Relaxed crystal structures

MnRhGe (Ima2), relaxed in PBE:
{"group": "Ima2", "cell": {"a": 7.124, "b": 11.294, "c": 6.602}, "sites": [["Mn", "4b", 0.25, 0.0087, 0], ["Mn", "4b", 0.25, 0.2176, 0.3692], ["Mn", "4b", 0.25, 0.6927, 0.8909], ["Rh", "4a", 0, 0, 0.3344], ["Rh", "8c", 0.0345, 0.6286, 0.2237], ["Ge", "4b", 0.25, 0.0284, 0.5949], ["Ge", "8c", 0.0076, 0.6671, 0.5908]]}

MnGeAs2 (I-42d), relaxed in PBE:
{"group": "I-42d", "cell": {"a": 5.822, "c": 11.148}, "sites": [["Mn", "4a", 0, 0, 0], ["Ge", "4b", 0, 0, 0.5], ["As", "8d", 0.2522, 0.25, 0.125]]}

MnGeTe2 (R-3m), relaxed in PBE:
{"group": "R-3m", "cell": {"a": 4.172, "c": 20.391}, "sites": [["Mn", "3a", 0, 0, 0], ["Ge", "3b", 0, 0, 0.5], ["Te", "6c", 0, 0, 0.2545]]}

Li5Mn7Ge4 (P-43m), relaxed in PBE:
{"group": "P-43m", "cell": {"a": 5.923}, "sites": [["Li", "1a", 0, 0, 0], ["Mn", "3c", 0, 0.5, 0.5], ["Ge", "1b", 0.5, 0.5, 0.5], ["Ge", "3d", 0.5, 0, 0], ["Mn", "4e", 0.2592, 0.2592, 0.2592], ["Li", "4e", 0.7565, 0.7565, 0.7565]]}

LiMn5Ge2 (R3m), relaxed in PBE:
{"group": "R3m", "cell": {"a": 4.1, "c": 20.077}, "sites": [["Ge", "3a", 0, 0, 0], ["Mn", "3a", 0, 0, 0.1272], ["Mn", "3a", 0, 0, 0.2514], ["Li", "3a", 0, 0, 0.3755], ["Ge", "3a", 0, 0, 0.5021], ["Mn", "3a", 0, 0, 0.6244], ["Mn", "3a", 0, 0, 0.7472], ["Mn", "3a", 0, 0, 0.8748]]}

LiMn5Ge2 (I-42d), relaxed in PBE:
{"group": "I-42d", "cell": {"a": 5.717, "c": 11.883}, "sites": [["Li", "4a", 0, 0, 0], ["Mn", "4b", 0, 0, 0.5], ["Mn", "8c", 0, 0, 0.2549], ["Mn", "8d", 0.7576, 0.25, 0.125], ["Ge", "8d", 0.2463, 0.25, 0.125]]}

Li2Mn13Ge5 (R3m), relaxed in PBE:
{"group": "R3m", "cell": {"a": 4.09, "c": 50.072}, "sites": [["Ge", "3a", 0, 0, 0], ["Mn", "3a", 0, 0, 0.0501], ["Mn", "3a", 0, 0, 0.0994], ["Li", "3a", 0, 0, 0.1493], ["Ge", "3a", 0, 0, 0.2004], ["Mn", "3a", 0, 0, 0.2506], ["Mn", "3a", 0, 0, 0.3005], ["Mn", "3a", 0, 0, 0.3498], ["Ge", "3a", 0, 0, 0.3992], ["Mn", "3a", 0, 0, 0.4488], ["Mn", "3a", 0, 0, 0.4983], ["Li", "3a", 0, 0, 0.5494], ["Ge", "3a", 0, 0, 0.6008], ["Mn", "3a", 0, 0, 0.6502], ["Mn", "3a", 0, 0, 0.6997], ["Mn", "3a", 0, 0, 0.7489], ["Ge", "3a", 0, 0, 0.7984], ["Mn", "3a", 0, 0, 0.8485], ["Mn", "3a", 0, 0, 0.8993], ["Mn", "3a", 0, 0, 0.9502]]}

Mn2CoGe (F-43m), relaxed in PBE:
{"group": "F-43m", "cell": {"a": 5.733}, "sites": [["Ge", "4a", 0, 0, 0], ["Mn", "4b", 0.5, 0.5, 0.5], ["Mn", "4c", 0.25, 0.25, 0.25], ["Co", "4d", 0.75, 0.75, 0.75]]}
